Relaxed structures from a DFT study of the C54 TiSi2(001) / 7.7 N atoms per nm² / bcc Mo(110) junction

They can include metastable forms and reference structures, such as a clean host or a free molecule. Learned potentials proposed many of the starting structures, and made any amorphous part.

The stack (Mo53N6Si40Ti20), relaxed in r2SCAN under constraints:
119
Lattice="8.2254 0 0 0.3277 9.4739 0 0 0 36" pbc="T T F"
Si 0.713 1.214 6.5
Si 3.481 1.155 6.5
Ti 6.21 1.184 6.507
Si 7.676 3.523 6.5
Ti 2.179 3.553 6.507
Si 4.908 3.582 6.5
Si 3.645 5.892 6.5
Ti 6.374 5.921 6.507
Si 0.877 5.951 6.5
Ti 2.343 8.29 6.507
Si 5.072 8.319 6.5
Si 7.84 8.26 6.5
Ti 0 0 8.623
Si 2.729 0.03 8.63
Si 1.466 2.339 8.63
Ti 4.195 2.368 8.623
Si 6.923 2.398 8.63
Ti 0.164 4.737 8.623
Si 5.66 4.707 8.63
Si 2.893 4.767 8.63
Si 1.63 7.076 8.63
Ti 4.358 7.105 8.623
Si 7.087 7.135 8.63
Si 5.824 9.444 8.63
Ti 4.117 0.005 10.763
Si 6.843 0.042 10.758
Si 5.585 2.347 10.774
Ti 0.087 2.376 10.778
Si 2.812 2.417 10.759
Si 1.543 4.689 10.79
Ti 4.275 4.741 10.817
Si 6.997 4.773 10.8
Si 5.737 7.048 10.772
Si 2.98 7.145 10.77
Ti 8.461 7.089 10.789
Si 1.71 9.431 10.756
Ti 2.082 1.193 12.849
Si 4.826 1.23 12.862
Si 7.59 1.153 12.883
Si 3.504 3.519 12.947
Ti 6.282 3.538 12.943
Si 0.779 3.586 12.944
Ti 2.251 5.946 12.892
Si 0.949 8.334 12.887
Si 3.767 8.258 12.857
Ti 6.49 8.275 12.859
Si 5.02 5.943 12.987
Si 7.756 5.879 12.995
Si 0.697 0.995 14.98
Si 3.427 1.039 14.963
Si 3.579 5.873 15.031
Ti 2.387 8.243 15.028
Si 5.221 8.46 14.977
Ti 6.198 1.377 15.077
Si 4.758 3.657 15.079
Si 7.655 3.671 15.126
Si 0.933 5.882 15.061
Si 7.855 8.351 15.066
Ti 2.105 3.372 15.217
Ti 6.35 5.966 15.351
Mo 4.407 7.388 17
Mo 8.151 2.047 17.134
Mo 4.072 2.15 17.084
Mo 0.652 7.267 17.147
N 2.468 7.984 17.112
Mo 6.535 9.197 17.187
Mo 2.091 0.505 17.252
N 6.124 1.718 17.269
N 1.984 2.958 17.303
Mo 0.571 4.665 17.29
Mo 6.097 3.893 17.361
Mo 3.417 4.767 17.388
N 5.41 5.746 17.353
N 4.587 9.293 17.929
N 7.563 8.056 18.422
Mo 2.773 7.616 19.322
Mo 6.429 1.662 19.448
Mo 1.349 2.505 19.379
Mo 5.095 5.826 19.438
Mo 0.592 9.389 19.458
Mo 3.444 0.781 19.59
Mo 7.359 4.137 19.623
Mo 2.113 5.088 19.625
Mo 5.806 8.429 19.555
Mo 4.313 3.307 19.688
Mo 8.097 6.61 19.696
Mo 1.869 0.301 21.706
Mo 7.948 1.995 21.738
Mo 1.369 7.2 21.739
Mo 4.349 8.025 21.728
Mo 4.926 1.12 21.765
Mo 2.722 2.874 21.767
Mo 5.765 3.725 21.786
Mo 0.572 4.556 21.801
Mo 3.572 5.476 21.776
Mo 6.555 6.322 21.762
Mo 7.406 8.913 21.757
Mo 3.401 0.715 23.975
Mo 6.422 1.576 23.975
Mo 1.217 2.437 23.975
Mo 4.238 3.298 23.975
Mo 7.259 4.16 23.975
Mo 2.054 5.021 23.975
Mo 5.075 5.882 23.975
Mo 8.096 6.743 23.975
Mo 2.891 7.605 23.975
Mo 5.912 8.466 23.975
Mo 0.708 9.327 23.975
Mo 1.89 0.284 26.192
Mo 4.911 1.145 26.192
Mo 7.932 2.007 26.192
Mo 2.727 2.868 26.192
Mo 5.748 3.729 26.192
Mo 0.544 4.59 26.192
Mo 3.565 5.452 26.192
Mo 6.585 6.313 26.192
Mo 1.381 7.174 26.192
Mo 4.402 8.035 26.192
Mo 7.423 8.897 26.192

The stack (Mo53N6Si40Ti20), relaxed in r2SCAN under constraints:
119
Lattice="8.2254 0 0 0.3277 9.4739 0 0 0 36" pbc="T T F"
Si 0.713 1.214 6.5
Si 3.481 1.155 6.5
Ti 6.21 1.184 6.507
Si 7.676 3.523 6.5
Ti 2.179 3.553 6.507
Si 4.908 3.582 6.5
Si 3.645 5.892 6.5
Ti 6.374 5.921 6.507
Si 0.877 5.951 6.5
Ti 2.343 8.29 6.507
Si 5.072 8.319 6.5
Si 7.84 8.26 6.5
Ti 0 0 8.623
Si 2.729 0.03 8.63
Si 1.466 2.339 8.63
Ti 4.195 2.368 8.623
Si 6.923 2.398 8.63
Ti 0.164 4.737 8.623
Si 5.66 4.707 8.63
Si 2.893 4.767 8.63
Si 1.63 7.076 8.63
Ti 4.358 7.105 8.623
Si 7.087 7.135 8.63
Si 5.824 9.444 8.63
Si 6.841 0.041 10.755
Si 5.577 2.331 10.769
Ti 0.094 2.382 10.789
Si 2.819 2.429 10.772
Si 1.557 4.7 10.799
Ti 4.277 4.731 10.823
Si 7.009 4.778 10.794
Si 2.969 7.122 10.775
Si 5.739 7.051 10.758
Ti 8.465 7.095 10.78
Si 1.714 9.432 10.757
Ti 4.435 9.468 10.766
Ti 6.471 8.28 12.843
Si 7.604 1.144 12.883
Ti 2.075 1.197 12.858
Si 4.788 1.218 12.851
Ti 6.293 3.525 12.908
Ti 2.266 5.934 12.945
Si 7.765 5.884 12.949
Si 3.726 8.243 12.868
Si 0.975 8.312 12.884
Si 3.532 3.528 13.006
Si 0.8 3.593 12.986
Si 5.045 5.954 12.958
Si 3.345 1.037 14.995
Si 0.73 1.111 15.038
Ti 6.156 1.232 15.01
Si 5.131 8.44 14.956
Si 7.862 8.439 14.954
Si 4.971 3.626 15.074
Si 7.648 3.555 15.052
Si 0.913 5.835 15.119
Si 3.773 5.812 15.086
Ti 2.363 8.103 15.087
Ti 6.447 6.117 15.238
Ti 2.166 3.511 15.363
N 5.99 1.445 17.039
Mo 4.081 2.097 17.087
Mo 7.895 2.063 17.093
Mo 4.487 7.349 17.082
Mo 0.402 7.432 17.143
Mo 2.009 0.398 17.179
Mo 7.974 4.826 17.236
N 2.448 7.885 17.233
N 6.586 6.551 17.334
Mo 6.503 8.969 17.254
N 3.119 3.771 17.387
Mo 5.102 4.781 17.438
Mo 2.465 5.645 17.369
N 6.905 3.458 18.331
N 1.011 1.532 18.468
Mo 5.752 1.948 19.257
Mo 7.184 7.108 19.436
Mo 2.171 7.986 19.405
Mo 7.953 0.204 19.475
Mo 3.419 3.781 19.479
Mo 5.066 8.906 19.544
Mo 2.69 1.191 19.64
Mo 0.393 3.035 19.649
Mo 1.162 5.524 19.645
Mo 4.204 6.344 19.715
Mo 6.361 4.686 19.815
Mo 6.641 9.368 21.704
Mo 1.106 0.747 21.787
Mo 4.167 1.633 21.757
Mo 7.15 2.465 21.769
Mo 1.947 3.335 21.784
Mo 4.924 4.186 21.835
Mo 7.958 5.101 21.849
Mo 2.746 5.94 21.803
Mo 5.773 6.842 21.821
Mo 0.577 7.668 21.76
Mo 3.6 8.536 21.791
Mo 7.805 0.344 24.006
Mo 2.6 1.205 24.006
Mo 5.621 2.066 24.006
Mo 0.417 2.928 24.006
Mo 3.438 3.789 24.006
Mo 6.458 4.65 24.006
Mo 1.254 5.511 24.006
Mo 4.275 6.373 24.006
Mo 7.296 7.234 24.006
Mo 2.091 8.095 24.006
Mo 5.112 8.957 24.006
Mo 1.09 0.775 26.223
Mo 4.111 1.636 26.223
Mo 7.132 2.497 26.223
Mo 1.927 3.358 26.223
Mo 4.948 4.22 26.223
Mo 7.969 5.081 26.223
Mo 2.764 5.942 26.223
Mo 5.785 6.803 26.223
Mo 0.581 7.665 26.223
Mo 3.601 8.526 26.223
Mo 6.622 9.387 26.223

The stack (Mo53N6Si40Ti20), relaxed in r2SCAN under constraints:
119
Lattice="8.2254 0 0 0.3277 9.4739 0 0 0 36" pbc="T T F"
Si 0.713 1.214 6.5
Si 3.481 1.155 6.5
Ti 6.21 1.184 6.507
Si 7.676 3.523 6.5
Ti 2.179 3.553 6.507
Si 4.908 3.582 6.5
Si 3.645 5.892 6.5
Ti 6.374 5.921 6.507
Si 0.877 5.951 6.5
Ti 2.343 8.29 6.507
Si 5.072 8.319 6.5
Si 7.84 8.26 6.5
Ti 0 0 8.623
Si 2.729 0.03 8.63
Si 1.466 2.339 8.63
Ti 4.195 2.368 8.623
Si 6.923 2.398 8.63
Ti 0.164 4.737 8.623
Si 5.66 4.707 8.63
Si 2.893 4.767 8.63
Si 1.63 7.076 8.63
Ti 4.358 7.105 8.623
Si 7.087 7.135 8.63
Si 5.824 9.444 8.63
Si 6.845 0.043 10.791
Si 5.576 2.32 10.756
Si 2.804 2.386 10.776
Ti 8.302 2.359 10.779
Si 1.549 4.698 10.76
Ti 4.273 4.733 10.771
Si 7.007 4.781 10.759
Ti 0.257 7.119 10.79
Si 5.737 7.063 10.771
Si 2.978 7.162 10.772
Si 1.72 9.431 10.801
Ti 4.44 9.466 10.817
Ti 6.312 3.54 12.843
Si 7.612 1.144 12.942
Ti 2.104 1.193 12.948
Si 4.889 1.21 12.942
Si 3.558 3.505 12.868
Si 0.809 3.578 12.885
Ti 2.236 5.935 12.868
Si 7.771 5.873 12.89
Si 4.954 5.952 12.867
Ti 6.464 8.259 12.901
Si 0.952 8.326 13.004
Si 3.687 8.264 12.991
Si 4.972 3.693 14.953
Si 7.706 3.717 14.965
Si 3.521 5.751 15.009
Ti 6.333 5.952 15.04
Si 5.132 8.338 15.017
Si 0.727 1.038 15.14
Si 3.625 1.12 15.065
Ti 2.184 3.363 15.088
Si 0.878 5.845 15.068
Si 7.769 8.309 15.092
Ti 6.285 1.379 15.207
Ti 2.324 8.201 15.348
Mo 0.217 2.656 17.145
Mo 4.282 2.664 17.104
N 6.231 6.174 17.083
Mo 8.094 6.842 17.139
Mo 4.286 6.871 17.088
Mo 4.897 0.081 17.249
N 2.254 3.137 17.221
Mo 2.209 5.129 17.186
Mo 7.763 0.055 17.319
Mo 2.28 0.874 17.34
N 6.383 1.775 17.318
Mo 6.344 4.17 17.25
N 3.14 8.446 17.284
N 1.197 6.212 18.485
N 5.267 8.065 18.582
Mo 6.018 6.323 19.253
Mo 6.987 2.239 19.423
Mo 2.01 3.134 19.388
Mo 8.171 4.839 19.475
Mo 3.518 8.459 19.497
Mo 0.962 0.661 19.626
Mo 4.893 4.017 19.59
Mo 4.019 1.501 19.693
Mo 2.858 5.782 19.672
Mo 0.545 7.666 19.692
Mo 6.516 9.174 19.699
Mo 6.48 4.475 21.728
Mo 7.783 0.24 21.846
Mo 2.573 1.081 21.799
Mo 5.623 1.93 21.788
Mo 0.411 2.797 21.754
Mo 3.435 3.654 21.816
Mo 1.276 5.349 21.8
Mo 4.321 6.247 21.779
Mo 7.298 7.064 21.762
Mo 2.105 7.95 21.802
Mo 5.096 8.811 21.857
Mo 1.089 0.636 24.01
Mo 4.11 1.497 24.01
Mo 7.131 2.358 24.01
Mo 1.927 3.22 24.01
Mo 4.947 4.081 24.01
Mo 7.968 4.942 24.01
Mo 2.764 5.803 24.01
Mo 5.785 6.665 24.01
Mo 0.58 7.526 24.01
Mo 3.601 8.387 24.01
Mo 6.622 9.249 24.01
Mo 7.804 0.205 26.226
Mo 2.6 1.067 26.226
Mo 5.621 1.928 26.226
Mo 0.416 2.789 26.226
Mo 3.437 3.65 26.226
Mo 6.458 4.512 26.226
Mo 1.253 5.373 26.226
Mo 4.274 6.234 26.226
Mo 7.295 7.095 26.226
Mo 2.09 7.957 26.226
Mo 5.111 8.818 26.226

The stack (Mo53N6Si40Ti20), relaxed in r2SCAN under constraints:
119
Lattice="8.2254 0 0 0.3277 9.4739 0 0 0 36" pbc="T T F"
Si 0.713 1.214 6.5
Si 3.481 1.155 6.5
Ti 6.21 1.184 6.507
Si 7.676 3.523 6.5
Ti 2.179 3.553 6.507
Si 4.908 3.582 6.5
Si 3.645 5.892 6.5
Ti 6.374 5.921 6.507
Si 0.877 5.951 6.5
Ti 2.343 8.29 6.507
Si 5.072 8.319 6.5
Si 7.84 8.26 6.5
Ti 0 0 8.623
Si 2.729 0.03 8.63
Si 1.466 2.339 8.63
Ti 4.195 2.368 8.623
Si 6.923 2.398 8.63
Ti 0.164 4.737 8.623
Si 5.66 4.707 8.63
Si 2.893 4.767 8.63
Si 1.63 7.076 8.63
Ti 4.358 7.105 8.623
Si 7.087 7.135 8.63
Si 5.824 9.444 8.63
Ti 4.114 0.003 10.77
Si 6.837 0.036 10.761
Si 5.582 2.341 10.765
Ti 0.085 2.376 10.768
Si 2.811 2.415 10.751
Si 1.546 4.697 10.789
Ti 4.281 4.745 10.807
Si 7.002 4.784 10.797
Si 2.979 7.146 10.776
Si 5.741 7.053 10.778
Ti 8.461 7.093 10.801
Si 1.709 9.426 10.762
Ti 2.082 1.197 12.846
Si 4.828 1.222 12.867
Si 7.585 1.154 12.869
Si 3.525 3.523 12.914
Ti 6.28 3.542 12.919
Si 0.779 3.59 12.91
Ti 2.253 5.949 12.902
Si 0.946 8.333 12.916
Si 3.754 8.256 12.874
Ti 6.488 8.275 12.881
Si 7.754 5.891 13.017
Si 5.017 5.951 12.985
Si 0.687 0.986 14.95
Si 3.417 1.005 14.97
Si 4.8 3.686 15.043
Si 3.588 5.902 15.041
Si 5.191 8.432 14.991
Ti 6.194 1.374 15.057
Ti 2.148 3.364 15.102
Si 7.61 3.635 15.07
Si 0.946 5.933 15.09
Ti 2.375 8.247 15.071
Si 7.841 8.355 15.132
Ti 6.321 5.96 15.351
Mo 4.068 2.187 17.039
Mo 8.131 2.024 17.092
Mo 0.661 4.483 17.119
Mo 4.411 7.452 17.105
N 6.09 1.68 17.23
N 1.998 2.867 17.243
N 2.49 8.006 17.17
Mo 6.421 9.175 17.194
Mo 2.027 0.532 17.3
Mo 3.445 4.698 17.321
Mo 0.658 7.324 17.268
Mo 6.06 3.89 17.369
N 5.426 5.791 17.403
N 0.199 5.695 18.504
N 7.583 8.297 18.474
Mo 6.345 1.744 19.408
Mo 1.375 2.613 19.37
Mo 2.795 7.821 19.403
Mo 0.276 0.108 19.513
Mo 5.018 5.938 19.467
Mo 3.454 0.833 19.573
Mo 7.362 4.258 19.648
Mo 2.03 5.256 19.567
Mo 4.291 3.418 19.696
Mo 5.798 8.564 19.671
Mo 7.992 6.956 19.921
Mo 1.85 0.464 21.746
Mo 4.886 1.271 21.81
Mo 7.916 2.146 21.761
Mo 2.692 3.014 21.768
Mo 5.728 3.84 21.801
Mo 0.534 4.706 21.84
Mo 3.531 5.594 21.8
Mo 1.358 7.349 21.823
Mo 4.325 8.157 21.795
Mo 7.363 9.11 21.845
Mo 6.5 6.435 21.861
Mo 3.362 0.855 24.025
Mo 6.383 1.716 24.025
Mo 1.178 2.577 24.025
Mo 4.199 3.438 24.025
Mo 7.22 4.3 24.025
Mo 2.015 5.161 24.025
Mo 5.036 6.022 24.025
Mo 8.057 6.883 24.025
Mo 2.853 7.745 24.025
Mo 5.873 8.606 24.025
Mo 0.669 9.467 24.025
Mo 1.852 0.424 26.242
Mo 4.872 1.285 26.242
Mo 7.893 2.146 26.242
Mo 2.689 3.008 26.242
Mo 5.71 3.869 26.242
Mo 0.505 4.73 26.242
Mo 3.526 5.591 26.242
Mo 6.547 6.453 26.242
Mo 1.342 7.314 26.242
Mo 4.363 8.175 26.242
Mo 7.384 9.036 26.242

The stack (Mo53N6Si40Ti20), relaxed in r2SCAN under constraints:
119
Lattice="8.2254 0 0 0.3277 9.4739 0 0 0 36" pbc="T T F"
Si 0.713 1.214 6.5
Si 3.481 1.155 6.5
Ti 6.21 1.184 6.507
Si 7.676 3.523 6.5
Ti 2.179 3.553 6.507
Si 4.908 3.582 6.5
Si 3.645 5.892 6.5
Ti 6.374 5.921 6.507
Si 0.877 5.951 6.5
Ti 2.343 8.29 6.507
Si 5.072 8.319 6.5
Si 7.84 8.26 6.5
Ti 0 0 8.623
Si 2.729 0.03 8.63
Si 1.466 2.339 8.63
Ti 4.195 2.368 8.623
Si 6.923 2.398 8.63
Ti 0.164 4.737 8.623
Si 5.66 4.707 8.63
Si 2.893 4.767 8.63
Si 1.63 7.076 8.63
Ti 4.358 7.105 8.623
Si 7.087 7.135 8.63
Si 5.824 9.444 8.63
Si 6.837 0.026 10.786
Si 5.571 2.317 10.76
Si 2.816 2.415 10.758
Ti 8.305 2.364 10.762
Si 1.555 4.713 10.768
Ti 4.282 4.746 10.772
Si 7.006 4.781 10.762
Ti 0.25 7.111 10.788
Si 5.742 7.065 10.789
Si 2.983 7.159 10.785
Si 1.704 9.424 10.787
Ti 4.435 9.471 10.805
Ti 6.295 3.537 12.846
Ti 2.124 1.202 12.868
Si 4.836 1.222 12.936
Si 7.61 1.158 12.898
Si 3.588 3.524 12.869
Si 0.805 3.591 12.861
Ti 2.248 5.939 12.887
Si 7.742 5.882 12.909
Si 4.962 5.97 12.911
Ti 6.447 8.28 12.924
Si 3.724 8.249 12.979
Si 0.939 8.317 12.954
Si 0.771 1.256 14.946
Ti 2.222 3.529 15.017
Si 5.005 3.651 15.044
Si 7.675 3.667 14.957
Si 3.488 1.083 15.054
Ti 6.273 1.27 15.077
Si 0.84 5.845 15.068
Si 3.539 5.823 15.096
Ti 6.331 5.92 15.108
Si 7.723 8.23 15.092
Ti 2.313 8.26 15.175
Si 5.058 8.395 15.215
Mo 0.08 0.036 16.997
Mo 0.496 2.725 17.037
Mo 4.148 2.45 17.061
N 2.367 3.358 17.081
N 6.236 5.942 17.226
Mo 4.459 6.894 17.15
Mo 6.486 3.925 17.319
Mo 2.072 5.315 17.259
Mo 8.025 6.794 17.256
Mo 5.705 0.034 17.405
Mo 3.033 0.071 17.47
N 1.171 1.225 18.284
N 5.781 2.005 18.255
N 2.924 6.604 18.494
N 0.663 8.184 18.496
Mo 7.521 1.74 19.373
Mo 2.317 2.575 19.429
Mo 6.301 5.979 19.439
Mo 0.193 4.306 19.59
Mo 7.203 8.535 19.631
Mo 4.548 0.86 19.702
Mo 1.211 6.737 19.72
Mo 4.135 7.79 19.681
Mo 5.358 3.437 19.752
Mo 3.371 5.046 19.76
Mo 1.89 9.378 19.78
Mo 6.135 1.244 21.847
Mo 0.917 2.111 21.798
Mo 6.974 3.828 21.82
Mo 3.096 0.408 21.882
Mo 3.928 2.95 21.897
Mo 1.772 4.647 21.855
Mo 4.794 5.573 21.874
Mo 7.794 6.404 21.859
Mo 2.626 7.255 21.927
Mo 5.639 8.136 21.866
Mo 0.407 8.996 21.881
Mo 4.623 0.81 24.085
Mo 7.644 1.671 24.085
Mo 2.439 2.533 24.085
Mo 5.46 3.394 24.085
Mo 0.255 4.255 24.085
Mo 3.276 5.116 24.085
Mo 6.297 5.978 24.085
Mo 1.092 6.839 24.085
Mo 4.113 7.7 24.085
Mo 7.134 8.561 24.085
Mo 1.93 9.423 24.085
Mo 3.112 0.379 26.302
Mo 6.133 1.241 26.302
Mo 0.929 2.102 26.302
Mo 3.949 2.963 26.302
Mo 6.97 3.824 26.302
Mo 1.766 4.686 26.302
Mo 4.787 5.547 26.302
Mo 7.807 6.408 26.302
Mo 2.603 7.269 26.302
Mo 5.624 8.131 26.302
Mo 0.419 8.992 26.302

The stack (Mo52N6Si40Ti20), relaxed in r2SCAN under constraints:
118
Lattice="8.2254 0 0 0.3277 9.4739 0 0 0 36" pbc="T T F"
Si 0.713 1.214 6.5
Si 3.481 1.155 6.5
Ti 6.21 1.184 6.507
Si 7.676 3.523 6.5
Ti 2.179 3.553 6.507
Si 4.908 3.582 6.5
Si 3.645 5.892 6.5
Ti 6.374 5.921 6.507
Si 0.877 5.951 6.5
Ti 2.343 8.29 6.507
Si 5.072 8.319 6.5
Si 7.84 8.26 6.5
Ti 0 0 8.623
Si 2.729 0.03 8.63
Si 1.466 2.339 8.63
Ti 4.195 2.368 8.623
Si 6.923 2.398 8.63
Ti 0.164 4.737 8.623
Si 5.66 4.707 8.63
Si 2.893 4.767 8.63
Si 1.63 7.076 8.63
Ti 4.358 7.105 8.623
Si 7.087 7.135 8.63
Si 5.824 9.444 8.63
Ti 4.123 0.01 10.771
Si 6.847 0.052 10.759
Si 5.585 2.34 10.783
Ti 0.083 2.373 10.788
Si 2.808 2.406 10.774
Si 1.544 4.679 10.782
Ti 4.273 4.737 10.806
Si 6.998 4.771 10.795
Si 5.733 7.047 10.763
Si 2.976 7.15 10.76
Ti 8.463 7.095 10.788
Si 1.713 9.438 10.772
Ti 6.495 8.277 12.844
Ti 2.096 1.182 12.897
Si 4.854 1.23 12.908
Si 7.573 1.162 12.923
Si 3.526 3.512 12.94
Ti 6.293 3.545 12.938
Si 0.79 3.577 12.944
Ti 2.256 5.943 12.87
Si 0.933 8.332 12.901
Si 3.768 8.266 12.862
Si 5.024 5.934 12.953
Si 7.762 5.88 12.978
Si 5.198 8.399 14.92
Si 0.673 0.994 15.04
Si 3.483 1.041 15.028
Si 0.947 5.898 15.045
Si 3.59 5.881 14.985
Ti 2.386 8.243 15.002
Si 7.816 8.296 15.034
Si 4.803 3.647 15.056
Si 7.659 3.657 15.118
Ti 2.126 3.379 15.203
Ti 6.204 1.336 15.259
Ti 6.344 5.953 15.284
Mo 4.395 7.438 16.957
Mo 8.177 2.121 17.149
Mo 4.131 2.278 17.111
Mo 0.624 7.355 17.108
N 2.45 7.983 17.057
Mo 2.131 0.518 17.252
N 6.16 1.691 17.291
N 2.015 3.038 17.275
Mo 6.137 3.97 17.328
Mo 0.609 4.727 17.274
Mo 3.451 4.831 17.346
N 5.455 5.828 17.287
N 4.391 9.075 18.197
N 7.581 8.296 18.301
Mo 2.879 7.846 19.266
Mo 0.33 0.053 19.423
Mo 6.477 1.796 19.357
Mo 1.449 2.638 19.359
Mo 5.201 5.983 19.373
Mo 5.98 8.609 19.39
Mo 3.515 0.972 19.601
Mo 7.43 4.28 19.584
Mo 2.175 5.253 19.574
Mo 8.167 6.796 19.615
Mo 4.393 3.489 19.651
Mo 1.97 0.463 21.659
Mo 5.027 1.292 21.714
Mo 8.048 2.166 21.696
Mo 2.815 3.061 21.734
Mo 5.863 3.894 21.733
Mo 0.664 4.735 21.735
Mo 3.665 5.664 21.709
Mo 6.649 6.505 21.7
Mo 1.467 7.367 21.69
Mo 4.473 8.198 21.679
Mo 7.509 9.087 21.688
Mo 0.481 0.026 23.921
Mo 3.502 0.887 23.921
Mo 6.523 1.748 23.921
Mo 1.319 2.609 23.921
Mo 4.339 3.471 23.921
Mo 7.36 4.332 23.921
Mo 2.156 5.193 23.921
Mo 5.176 6.054 23.921
Mo 8.197 6.916 23.921
Mo 2.993 7.777 23.921
Mo 6.014 8.638 23.921
Mo 1.992 0.456 26.138
Mo 5.013 1.317 26.138
Mo 8.033 2.179 26.138
Mo 2.829 3.04 26.138
Mo 5.85 3.901 26.138
Mo 0.645 4.762 26.138
Mo 3.666 5.624 26.138
Mo 6.687 6.485 26.138
Mo 1.482 7.346 26.138
Mo 4.503 8.207 26.138
Mo 7.524 9.069 26.138

The stack (Mo53N6Si40Ti20), relaxed in r2SCAN under constraints:
119
Lattice="8.2254 0 0 0.3277 9.4739 0 0 0 36" pbc="T T F"
Si 0.713 1.214 6.5
Si 3.481 1.155 6.5
Ti 6.21 1.184 6.507
Si 7.676 3.523 6.5
Ti 2.179 3.553 6.507
Si 4.908 3.582 6.5
Si 3.645 5.892 6.5
Ti 6.374 5.921 6.507
Si 0.877 5.951 6.5
Ti 2.343 8.29 6.507
Si 5.072 8.319 6.5
Si 7.84 8.26 6.5
Ti 0 0 8.623
Si 2.729 0.03 8.63
Si 1.466 2.339 8.63
Ti 4.195 2.368 8.623
Si 6.923 2.398 8.63
Ti 0.164 4.737 8.623
Si 5.66 4.707 8.63
Si 2.893 4.767 8.63
Si 1.63 7.076 8.63
Ti 4.358 7.105 8.623
Si 7.087 7.135 8.63
Si 5.824 9.444 8.63
Si 6.838 0.033 10.764
Si 5.575 2.324 10.772
Ti 0.086 2.375 10.781
Si 2.812 2.404 10.761
Si 1.562 4.721 10.781
Ti 4.284 4.734 10.816
Si 7.012 4.787 10.798
Si 2.973 7.13 10.783
Si 5.742 7.052 10.763
Ti 8.465 7.097 10.783
Si 1.71 9.425 10.765
Ti 4.434 9.465 10.769
Si 7.597 1.147 12.899
Ti 2.048 1.197 12.871
Si 4.77 1.209 12.866
Si 3.455 3.527 12.929
Ti 6.283 3.516 12.898
Si 0.838 3.625 12.908
Si 3.742 8.236 12.887
Si 0.977 8.314 12.898
Ti 6.464 8.272 12.864
Ti 2.277 5.939 12.956
Si 7.79 5.872 12.966
Si 5.059 5.951 12.97
Si 4.78 3.477 14.94
Si 7.85 8.5 14.947
Si 3.329 1.04 15.013
Ti 6.136 1.255 15.035
Si 7.718 3.607 14.969
Si 5.155 8.466 15.013
Si 0.657 1.151 15.106
Si 3.82 5.81 15.116
Ti 2.389 8.136 15.106
Si 0.934 5.866 15.174
Ti 6.51 6.082 15.287
Ti 2.14 3.549 15.368
N 6.753 4.118 16.397
N 6 1.614 17.122
Mo 4.05 2.135 17.125
Mo 4.587 7.319 17.135
Mo 0.465 7.669 17.147
Mo 1.978 0.48 17.198
Mo 7.836 2.322 17.157
N 2.553 7.964 17.244
Mo 5.058 4.629 17.332
N 3.042 3.818 17.411
Mo 2.48 5.737 17.377
N 6.711 6.849 17.381
Mo 6.514 9.123 17.35
Mo 7.991 5.193 17.567
N 0.982 1.658 18.455
Mo 5.691 2.014 19.343
Mo 2.191 8.056 19.415
Mo 7.956 0.315 19.463
Mo 3.403 3.833 19.497
Mo 7.163 7.214 19.476
Mo 2.655 1.246 19.643
Mo 5.064 8.98 19.566
Mo 0.39 3.118 19.694
Mo 6.38 4.629 19.696
Mo 1.213 5.585 19.704
Mo 4.252 6.352 19.692
Mo 6.638 9.413 21.727
Mo 1.104 0.788 21.792
Mo 4.152 1.682 21.773
Mo 7.146 2.504 21.769
Mo 1.946 3.386 21.801
Mo 4.942 4.221 21.815
Mo 2.763 5.985 21.812
Mo 5.789 6.85 21.797
Mo 0.579 7.726 21.761
Mo 3.605 8.567 21.789
Mo 7.946 5.154 21.852
Mo 7.81 0.381 24.007
Mo 2.605 1.242 24.007
Mo 5.626 2.103 24.007
Mo 0.422 2.965 24.007
Mo 3.443 3.826 24.007
Mo 6.463 4.687 24.007
Mo 1.259 5.549 24.007
Mo 4.28 6.41 24.007
Mo 7.3 7.271 24.007
Mo 2.096 8.132 24.007
Mo 5.117 8.994 24.007
Mo 1.095 0.812 26.223
Mo 4.116 1.673 26.223
Mo 7.137 2.534 26.223
Mo 1.932 3.395 26.223
Mo 4.953 4.257 26.223
Mo 7.974 5.118 26.223
Mo 2.769 5.979 26.223
Mo 5.79 6.84 26.223
Mo 0.586 7.702 26.223
Mo 3.606 8.563 26.223
Mo 6.627 9.424 26.223
